Relaxed structures: I4/mcm Ta2Si(101) on P21/m HfS3(001)

3 cells of Ta2Si(101) on 4 of HfS3(001), with [010] along [1-10]; the film is strained by +4.7% and −4.8% in the plane and +0.1% along its normal. The learned potential PET-MAD placed the film on the substrate, for up to three pairs of terminations. DFT then relaxed up to 6 Å on each side of the interface, with the rest of the substrate held and the rest of the film rigid, and the same atoms of each slab alone.

The interface (24 Hf, 72 S, 18 Si and 36 Ta atoms), relaxed in r2SCAN+rVV10:
150
Lattice="3.5909 5.0957 0 -10.7726 5.0957 0 0 0 50.4" pbc="T T F"
S -2.698 1.917 7.323
S 0.893 1.917 7.323
S -9.873 4.937 7.314
S -6.282 4.937 7.314
S -2.692 4.937 7.314
S 0.899 4.937 7.314
S -6.289 7.013 7.323
S -2.698 7.013 7.323
Hf -0.899 0.877 8.873
Hf -8.081 5.973 8.873
Hf -4.49 5.973 8.873
Hf -0.899 5.973 8.873
S -4.49 3.425 9.773
S -0.899 3.425 9.773
S -8.081 8.521 9.773
S -4.49 8.521 9.773
S -9.876 5.97 10.721
S -6.285 5.97 10.721
S -2.694 5.97 10.721
S 0.897 5.97 10.721
Hf -6.284 3.423 11.618
Hf -2.693 3.424 11.618
Hf 0.898 3.424 11.618
Hf -6.284 8.519 11.618
S -4.489 2.38 13.163
S -0.898 2.38 13.163
S -8.079 4.452 13.179
S -4.489 4.452 13.179
S -0.898 4.452 13.179
S 2.693 4.452 13.179
S -8.079 7.475 13.163
S -4.489 7.475 13.163
S -6.284 3.098 16.236
S -2.693 3.098 16.236
S 0.898 3.098 16.236
S -9.875 6.12 16.221
S -6.284 6.121 16.221
S -2.693 6.121 16.221
S 0.898 6.12 16.221
S -6.284 8.193 16.236
Hf -0.898 2.054 17.782
Hf -8.079 7.149 17.782
Hf -4.489 7.149 17.782
Hf -0.898 7.149 17.782
S -8.079 4.603 18.683
S -4.489 4.603 18.683
S -0.898 4.603 18.683
S 2.693 4.603 18.683
S -2.693 2.053 19.635
S 0.898 2.053 19.635
S -6.284 7.149 19.635
S -2.693 7.149 19.635
Hf -6.284 4.602 20.537
Hf -2.693 4.602 20.537
Hf 0.898 4.602 20.537
Hf -6.284 9.698 20.537
S -0.898 0.535 22.097
S -4.489 3.558 22.082
S -0.898 3.558 22.082
S -8.079 5.631 22.097
S -4.489 5.631 22.097
S -0.898 5.631 22.097
S -8.079 8.654 22.082
S -4.489 8.654 22.082
S -2.693 2.203 25.14
S 0.898 2.203 25.14
S -6.284 7.299 25.14
S -2.693 7.299 25.14
S -6.284 4.276 25.155
S -2.693 4.276 25.155
S 0.898 4.276 25.155
S -6.284 9.372 25.155
Hf -4.489 3.232 26.701
Hf -0.898 3.232 26.701
Hf -8.079 8.328 26.701
Hf -4.489 8.328 26.701
S -8.085 5.77 27.639
S -4.513 5.795 27.628
S -0.907 0.726 27.652
S -0.865 5.798 27.663
S -6.284 3.24 28.537
S -2.7 3.248 28.549
S -6.314 8.31 28.52
S 0.934 3.273 28.55
Hf -6.333 5.786 29.526
Hf -2.7 5.819 29.468
Hf -9.875 5.862 29.508
Hf 0.961 5.876 29.564
S -0.848 4.437 30.814
S -4.486 4.54 30.77
S 2.838 4.583 30.842
S -8.174 4.297 30.874
S -4.526 7.124 30.912
S -0.869 2.222 31.04
S -8.166 6.899 31.207
S -1.069 6.985 31.21
Ta -9.587 5.307 32.79
Ta -4.818 5.602 32.945
Ta -0.125 5.449 32.994
Si 2.312 4.522 33.229
Si -7.096 4.483 33.293
Si -2.482 4.487 33.335
Ta -7.224 7.161 33.529
Ta -2.339 7.155 33.52
Ta -1.222 2.076 33.566
Ta -3.655 2.838 34.928
Ta 1.126 2.841 34.854
Ta -4.824 7.979 34.877
Si -8.405 5.577 35.135
Si -3.607 5.596 35.222
Si 1.186 5.573 35.223
Ta -7.199 9.933 35.539
Ta -1.212 4.841 35.608
Ta -6.014 4.874 35.651
Ta -1.213 2.227 36.808
Ta -7.208 7.33 36.77
Ta -2.397 7.331 36.783
Si -9.591 6.549 37.153
Si -0.002 6.55 37.195
Si -4.794 6.592 37.185
Ta -8.379 4.204 37.443
Ta -3.587 4.188 37.477
Ta 1.198 4.153 37.46
Ta -6.06 4.916 38.789
Ta -1.272 4.916 38.789
Ta -7.257 10.012 38.789
Si -4.816 2.555 39.106
Si -0.028 2.555 39.106
Si -6.013 7.651 39.106
Ta -2.414 1.762 39.496
Ta -8.399 6.858 39.496
Ta -3.611 6.858 39.496
Ta -8.409 4.274 40.718
Ta -3.622 4.274 40.718
Ta 1.166 4.274 40.718
Si -6.028 3.543 41.02
Si -1.24 3.543 41.02
Si -7.225 8.639 41.02
Ta 0.04 1.176 41.385
Ta -5.944 6.272 41.385
Ta -1.157 6.272 41.385
Ta -2.391 1.894 42.609
Ta -8.376 6.99 42.609
Ta -3.588 6.99 42.609
Ta -4.697 3.61 43.144
Ta 0.091 3.61 43.144
Ta -5.894 8.706 43.144
Si -7.137 4.62 43.16
Si -2.349 4.62 43.16
Si 2.439 4.62 43.16

The strained slab of I4/mcm Ta2Si(101) alone (18 Si and 36 Ta atoms), relaxed in r2SCAN+rVV10:
54
Lattice="3.5909 5.0957 0 -10.7726 5.0957 0 0 0 23.04" pbc="T T F"
Si -7.187 4.49 6.481
Si -2.399 4.49 6.481
Si 2.389 4.49 6.481
Ta -9.634 5.537 6.471
Ta -4.846 5.537 6.471
Ta -0.058 5.537 6.471
Ta -1.198 2.107 6.985
Ta -7.183 7.202 6.985
Ta -2.395 7.202 6.985
Ta -3.624 2.856 8.256
Ta 1.163 2.856 8.256
Ta -4.821 7.951 8.256
Si -8.347 5.598 8.617
Si -3.559 5.598 8.617
Si 1.229 5.599 8.617
Ta -5.964 4.885 8.903
Ta -1.176 4.885 8.903
Ta -7.161 9.981 8.903
Ta -1.186 2.279 10.172
Ta -7.171 7.375 10.172
Ta -2.383 7.375 10.172
Si -9.565 6.573 10.548
Si -4.777 6.573 10.548
Si 0.011 6.573 10.548
Ta -8.367 4.193 10.84
Ta -3.579 4.193 10.84
Ta 1.209 4.193 10.84
Ta -6.04 4.926 12.164
Ta -1.252 4.926 12.164
Ta -7.237 10.022 12.164
Si -4.796 2.565 12.481
Si -0.008 2.565 12.481
Si -5.993 7.661 12.481
Ta -2.394 1.772 12.871
Ta -8.379 6.868 12.871
Ta -3.591 6.868 12.871
Ta -8.389 4.284 14.093
Ta -3.602 4.284 14.093
Ta 1.186 4.284 14.093
Si -6.008 3.553 14.394
Si -1.22 3.553 14.394
Si -7.205 8.649 14.394
Ta 0.06 1.187 14.76
Ta -5.925 6.282 14.76
Ta -1.137 6.282 14.76
Ta -2.371 1.904 15.984
Ta -8.356 7 15.984
Ta -3.568 7 15.984
Ta -4.677 3.62 16.519
Ta 0.111 3.62 16.519
Si -7.117 4.63 16.535
Si -2.329 4.63 16.535
Si 2.459 4.63 16.535
Ta -5.874 8.716 16.519
